Relaxed structures from a DFT study of a regular Si atom (as a self-trapping site) near the interface of Si4O5N2 on Si(001)

They can include metastable forms and reference structures, such as a clean host or a free molecule. Learned potentials proposed many of the starting structures, and made any amorphous part.

A periodic cell (H6N22O54Si154), relaxed in r2SCAN:
236
Lattice="11.5491 0 0 0 11.5491 0 -0.5436 -0.5228 28.8671" pbc="T T T"
O 10.912 7.294 0.162
O 0.398 11.349 0.3
O 3.306 11.323 0.327
Si 10.303 11.416 0.504
Si 9.3 3.844 0.563
O 5.149 6.024 0.588
Si 4.949 11.255 0.627
Si 2.199 3.558 0.65
Si 4.572 7.536 0.65
Si 5.194 3.283 0.819
Si 9.469 7.448 1.004
Si 2.273 7.586 1.013
Si 1.848 11.35 1.121
Si 9.564 1.789 1.809
O 5.558 8.071 1.834
Si 5.471 5.234 2.032
Si 1.796 5.523 2.02
Si 9.555 9.578 1.962
Si 5.487 1.459 2.133
Si 1.84 1.827 2.23
Si 9.381 5.513 2.224
Si 5.537 9.662 2.284
Si 1.819 9.42 2.377
Si 7.586 1.718 3.26
Si 11.356 1.856 3.41
Si 7.391 5.598 3.411
Si 11.405 5.554 3.425
Si 7.619 9.648 3.388
Si 3.651 5.557 3.505
Si 11.341 9.45 3.514
Si 3.699 1.721 3.63
Si 3.691 9.562 3.737
Si 7.497 3.645 4.732
Si 7.501 7.603 4.698
Si 7.584 -0.07 4.816
Si 11.357 7.493 4.811
Si 11.365 11.443 4.783
Si 3.7 3.682 4.915
Si 11.38 3.699 4.859
Si 3.7 7.509 4.873
Si 3.642 11.442 5.051
Si 9.408 7.525 6.133
Si 9.478 -0.112 6.191
Si 1.747 3.677 6.238
Si 5.645 3.666 6.215
Si 9.414 3.695 6.161
Si 1.736 7.528 6.186
Si 5.646 7.549 6.178
Si 5.66 11.42 6.219
Si 1.669 11.428 6.255
Si 5.653 5.622 7.549
Si 9.419 5.624 7.538
Si 1.709 9.466 7.539
Si 5.625 9.472 7.545
Si 9.445 9.471 7.507
Si 1.724 1.774 7.614
Si 5.628 1.759 7.592
Si 9.454 1.787 7.569
Si 1.746 5.624 7.579
Si 3.682 1.743 8.921
Si 7.538 1.753 8.944
Si 3.704 5.63 8.912
Si 7.535 5.626 8.949
Si 11.353 5.627 8.924
Si 3.66 9.479 8.862
Si 7.542 9.484 8.911
Si 11.352 9.476 8.906
Si 11.363 1.773 8.958
Si -0.18 -0.169 10.312
Si 7.53 -0.165 10.323
Si -0.174 3.692 10.291
Si 3.695 3.674 10.252
Si 7.524 3.677 10.275
Si -0.182 7.577 10.277
Si 3.665 7.588 10.259
Si 7.533 7.578 10.282
Si 3.673 11.36 10.272
Si 9.438 3.642 11.617
Si 1.78 3.658 11.618
Si 5.603 3.68 11.631
Si 5.589 7.65 11.619
Si 9.455 7.598 11.642
Si 1.774 -0.206 11.661
Si 5.571 -0.167 11.664
Si 9.455 -0.155 11.698
Si 1.744 7.551 11.652
Si 9.471 5.601 12.856
Si 5.549 5.684 12.861
Si 1.796 1.729 12.997
Si 5.583 1.753 13.021
Si 1.755 5.579 12.957
Si 9.461 1.771 13.069
Si 1.784 9.447 13.087
Si 5.614 9.518 13.117
Si 9.446 9.489 13.088
Si 7.517 5.743 14.083
Si -0.215 5.422 14.248
Si 3.691 5.678 14.306
Si -0.106 1.669 14.37
Si 7.492 1.729 14.404
Si 3.682 1.806 14.425
Si -0.168 9.405 14.431
Si 3.701 9.458 14.52
Si 7.553 9.617 14.528
Si 7.232 3.841 15.338
Si -0.167 7.33 15.546
Si 7.495 7.536 15.602
Si 3.575 3.808 15.727
Si -0.195 -0.222 15.813
Si 3.721 -0.105 15.807
Si -0.11 3.545 15.775
Si 3.708 7.481 15.871
Si 7.605 -0.013 16.072
O 10.123 3.027 16.662
Si 5.527 4.457 16.825
Si 9.428 7.02 16.784
Si 1.664 6.883 16.933
Si 1.739 0.172 17.026
H 1.726 1.672 17.044
Si 8.71 3.768 17.033
Si 5.74 6.804 16.963
Si 1.718 4.385 17.073
Si 5.559 -0.032 17.304
Si 9.659 -0.022 17.488
N 9.203 5.369 17.462
O 1.362 7.855 18.232
O 5.353 10.12 18.208
N 5.622 1.375 18.381
O 5.968 3.97 18.37
N 9.752 7.6 18.407
O 9.504 10.206 18.426
Si 6.935 2.636 18.501
O 6.258 6.972 18.518
O 10.103 1.13 18.599
O 1.985 3.711 18.555
Si 9.673 5.986 18.97
Si 1.836 -0.049 19.36
Si 9.386 8.921 19.402
O 11.114 5.435 19.466
N 3.555 -0.085 19.607
O 3.409 8.68 19.57
Si 4.421 9.956 19.554
Si 1.8 8.381 19.691
Si 4.534 1.355 19.755
N 1.017 1.487 19.934
Si 7.119 7.066 19.893
O 7.492 2.284 19.989
Si 1.904 3.038 20.032
N 7.794 8.665 20
Si 10.839 1.326 20.052
N 8.46 5.923 20.147
N 1.179 9.997 20.058
N 3.462 2.523 20.571
O 1.347 7.103 20.677
O 10.368 9.021 20.746
O 7.572 -0.305 20.765
Si 0.433 5.703 20.82
O 5.411 9.723 20.812
O 10.593 -0.003 20.933
O 10.168 2.528 20.917
H 6.129 6.858 20.949
O 1.31 4.295 20.976
Si 7.018 9.751 21.055
Si 7.081 1.198 21.152
Si -0.113 10.193 21.182
N 5.403 1.216 21.283
Si 9.001 5.658 21.749
N 10.739 5.88 22.034
H 2.987 0.475 22.08
Si 3.915 1.61 22.054
O 8.611 4.168 22.24
Si 9.251 2.69 22.267
O 7.998 1.663 22.399
O 8.091 6.71 22.574
O 7.323 9.288 22.593
O 0.534 10.362 22.672
Si 7.226 7.842 23.323
O 5.637 7.457 23.37
O 3.972 2.045 23.627
O 10.151 2.461 23.577
H 1.244 4.731 23.739
Si 10.957 6.176 23.721
O 10.799 7.762 24.072
Si 1.003 10.899 24.157
H 7.069 4.403 24.329
N 0.859 5.475 24.308
O 3.223 8.109 24.339
O 2.508 -0.049 24.357
O 9.644 5.551 24.463
O 0.045 0.564 24.613
Si 4.703 7.53 24.69
Si 3.585 1.05 24.9
Si 10.483 1.679 24.946
N 7.832 7.769 24.926
N 0.875 9.501 25.132
N 7.105 4.97 25.165
Si 8.379 6.104 25.318
Si 10.903 8.77 25.346
O 4.909 0.273 25.42
O 4.597 6.042 25.37
O 9.786 9.93 25.434
Si 2.193 8.517 25.547
O 9.209 0.937 25.617
N 5.373 8.633 25.828
O 11.014 2.795 25.975
Si 1.347 5.561 25.964
Si 7.054 8.845 26.043
N 7.269 10.566 26.027
O 3.032 1.97 26.111
Si 5.729 5.159 26.164
O 1.806 7.09 26.216
Si 8.897 11.027 26.248
O 2.475 4.484 26.396
Si 5.927 -0.07 26.654
O 10.878 7.926 26.722
O 2.954 9.393 26.66
N 5.096 3.686 26.79
N 8.865 6.169 26.944
Si 3.402 3.297 27.006
N 0.002 5.266 27.007
Si 4.448 9.113 27.177
O 6.487 1.311 27.295
Si -0.394 3.626 27.346
O 6.289 6.046 27.416
Si 10.455 6.521 27.424
O 7.449 8.393 27.561
O 9.223 11.014 27.841
Si 6.078 2.764 27.923
N 5.098 10.55 27.884
Si 7.622 6.805 27.95
O 0.72 2.839 28.201
O 4.37 7.897 28.222
O 9.885 3.601 28.313
O 7.43 3.456 28.477
H 1.209 7.307 28.526
N 3.19 2.985 28.721

A periodic cell (H6N22O54Si154, charge -1, net moment 1 μB), relaxed in HSE06:
236
Lattice="11.5491 0 0 0 11.5491 0 -0.5436 -0.5228 28.8671" pbc="T T T"
O 10.914 7.282 0.158
O 0.397 11.348 0.308
O 3.299 11.316 0.33
Si 10.306 11.416 0.522
Si 9.301 3.827 0.573
O 5.15 6.03 0.607
Si 4.939 11.25 0.635
Si 2.199 3.564 0.667
Si 4.572 7.537 0.673
Si 5.183 3.29 0.835
Si 9.476 7.445 1.005
Si 2.275 7.581 1.042
Si 1.845 11.349 1.131
Si 9.567 1.784 1.827
O 5.563 8.08 1.841
Si 5.469 5.238 2.049
Si 1.798 5.519 2.045
Si 9.558 9.576 1.972
Si 5.482 1.458 2.135
Si 1.843 1.828 2.237
Si 9.381 5.509 2.226
Si 5.536 9.666 2.297
Si 1.818 9.423 2.392
Si 7.583 1.72 3.262
Si 11.36 1.857 3.419
Si 7.393 5.6 3.421
Si 11.401 5.555 3.435
Si 7.621 9.65 3.396
Si 3.651 5.56 3.52
Si 11.34 9.451 3.528
Si 3.7 1.724 3.636
Si 3.691 9.565 3.747
Si 7.493 3.645 4.74
Si 7.502 7.606 4.711
Si 7.587 -0.066 4.822
Si 11.354 7.493 4.824
Si 11.366 11.446 4.792
Si 3.7 3.684 4.925
Si 11.377 3.7 4.867
Si 3.698 7.514 4.885
Si 3.645 11.448 5.059
Si 9.407 7.529 6.146
Si 9.479 -0.107 6.198
Si 1.745 3.683 6.242
Si 5.645 3.674 6.224
Si 9.411 3.698 6.166
Si 1.735 7.533 6.195
Si 5.644 7.556 6.19
Si 5.662 11.426 6.226
Si 1.67 11.432 6.26
Si 9.42 5.626 7.542
Si 1.711 9.472 7.541
Si 9.445 9.478 7.511
Si 1.724 1.78 7.615
Si 5.626 1.767 7.597
Si 9.454 1.793 7.572
Si 1.744 5.627 7.581
Si 5.646 5.627 7.555
Si 5.62 9.482 7.554
Si 3.679 1.753 8.924
Si 7.537 1.759 8.945
Si 3.697 5.636 8.92
Si 7.533 5.632 8.95
Si 11.354 5.631 8.929
Si 3.651 9.495 8.876
Si 7.54 9.492 8.912
Si 11.357 9.487 8.906
Si 11.363 1.779 8.96
Si -0.176 -0.159 10.315
Si 3.659 -0.167 10.289
Si 7.524 -0.159 10.324
Si -0.172 3.697 10.296
Si 3.685 3.679 10.262
Si 7.522 3.683 10.275
Si -0.174 7.588 10.273
Si 3.66 7.597 10.261
Si 7.532 7.585 10.281
Si 9.438 3.647 11.615
Si 1.773 3.661 11.635
Si 5.598 3.686 11.625
Si 9.464 7.613 11.626
Si 5.585 7.664 11.608
Si 1.761 -0.167 11.687
Si 5.565 -0.158 11.663
Si 9.456 -0.151 11.684
Si 1.747 7.564 11.652
Si 9.484 5.619 12.835
Si 5.538 5.696 12.84
Si 5.562 1.762 13.014
Si 1.757 5.593 12.959
Si 1.748 1.76 13.059
Si 9.442 1.765 13.055
Si 1.801 9.466 13.077
Si 5.615 9.527 13.112
Si 9.446 9.498 13.076
Si 7.516 5.777 14.034
Si -0.212 5.446 14.247
Si 3.697 5.676 14.304
Si -0.184 1.718 14.44
Si 7.479 1.73 14.381
Si 3.676 1.817 14.436
Si -0.153 9.425 14.399
Si 3.709 9.461 14.526
Si 7.554 9.628 14.519
Si 7.328 3.866 15.282
Si -0.126 7.368 15.53
Si 7.527 7.544 15.582
Si 3.612 3.813 15.741
Si -0.19 -0.227 15.805
Si 3.731 -0.097 15.813
Si -0.264 3.625 15.83
Si 3.738 7.472 15.866
Si 7.616 -0.01 16.055
Si 9.065 3.865 16.745
Si 5.622 4.449 16.792
Si 9.482 7.081 16.768
Si 5.784 6.796 16.943
Si 1.691 6.877 16.917
Si 1.742 0.195 17.016
H 1.719 1.694 17.028
Si 1.703 4.378 17.054
Si 5.572 -0.034 17.31
N 9.287 5.431 17.419
Si 9.676 -0.032 17.472
O 8.296 2.764 17.774
O 1.391 7.835 18.229
O 5.357 10.125 18.219
O 6.033 3.95 18.34
N 5.641 1.349 18.43
N 9.756 7.64 18.409
O 10.235 1.116 18.542
O 1.975 3.72 18.547
O 6.29 6.982 18.503
O 9.469 10.241 18.457
Si 6.895 2.601 18.598
Si 9.693 6.018 18.948
Si 1.841 -0.045 19.35
Si 9.383 8.945 19.414
O 11.122 5.46 19.469
N 3.554 -0.094 19.619
O 3.417 8.678 19.577
Si 4.424 9.953 19.558
Si 1.811 8.377 19.682
Si 4.534 1.329 19.789
N 1.042 1.494 19.947
Si 7.138 7.074 19.881
Si 10.867 1.32 20.037
Si 1.916 3.048 20.022
N 7.798 8.677 20.018
N 1.188 9.994 20.044
O 7.4 2.313 20.1
N 8.483 5.938 20.13
N 3.475 2.529 20.571
O 1.355 7.11 20.68
O 10.375 9.033 20.749
O 7.552 -0.298 20.835
Si 0.441 5.714 20.817
O 5.409 9.717 20.817
O 10.617 -0.007 20.914
O 10.145 2.486 20.909
H 6.143 6.85 20.932
O 1.319 4.305 20.968
Si 7.01 9.747 21.076
Si 7.039 1.193 21.233
Si -0.094 10.192 21.172
N 5.36 1.172 21.339
Si 9.013 5.656 21.733
N 10.747 5.886 22.033
H 2.895 0.524 22.085
Si 3.872 1.615 22.069
O 8.639 4.161 22.22
Si 9.248 2.672 22.268
O 7.978 1.671 22.456
O 8.085 6.69 22.565
O 7.304 9.263 22.607
O 0.548 10.362 22.664
Si 7.216 7.813 23.321
O 5.629 7.429 23.373
O 3.949 2.043 23.641
O 10.153 2.438 23.576
H 1.252 4.747 23.725
Si 10.951 6.171 23.723
O 10.791 7.752 24.083
Si 1.006 10.887 24.155
H 7.077 4.377 24.349
N 0.847 5.463 24.311
O 3.226 8.082 24.345
O 2.505 -0.052 24.365
O 9.636 5.546 24.454
O 0.04 0.542 24.611
Si 4.706 7.51 24.7
Si 3.582 1.044 24.913
Si 10.482 1.658 24.949
N 7.818 7.752 24.923
N 0.88 9.483 25.122
N 7.11 4.955 25.174
Si 8.377 6.096 25.319
O 4.905 0.262 25.42
O 4.61 6.027 25.381
Si 10.907 8.756 25.357
Si 2.193 8.494 25.547
O 9.784 9.907 25.464
O 9.211 0.91 25.616
N 5.369 8.62 25.832
O 11.012 2.765 25.985
Si 1.341 5.542 25.964
Si 7.048 8.833 26.044
N 7.266 10.554 26.038
O 3.042 1.962 26.127
Si 5.739 5.146 26.178
O 1.805 7.069 26.213
Si 8.895 11.012 26.269
O 2.473 4.468 26.385
Si 5.916 -0.085 26.661
O 10.898 7.907 26.724
O 2.952 9.369 26.658
N 5.098 3.679 26.802
N 8.872 6.17 26.938
Si 3.403 3.294 27.018
N -0.005 5.246 27.001
Si 4.444 9.098 27.187
O 6.461 1.298 27.301
Si -0.401 3.607 27.353
O 6.305 6.033 27.424
Si 10.461 6.507 27.426
O 7.449 8.381 27.554
Si 6.067 2.75 27.941
N 5.087 10.536 27.886
O 9.219 11.011 27.857
Si 7.635 6.8 27.951
O 0.716 2.846 28.218
O 4.361 7.889 28.234
O 9.872 3.58 28.304
O 7.427 3.421 28.492
H 1.216 7.286 28.55
N 3.186 2.997 28.727
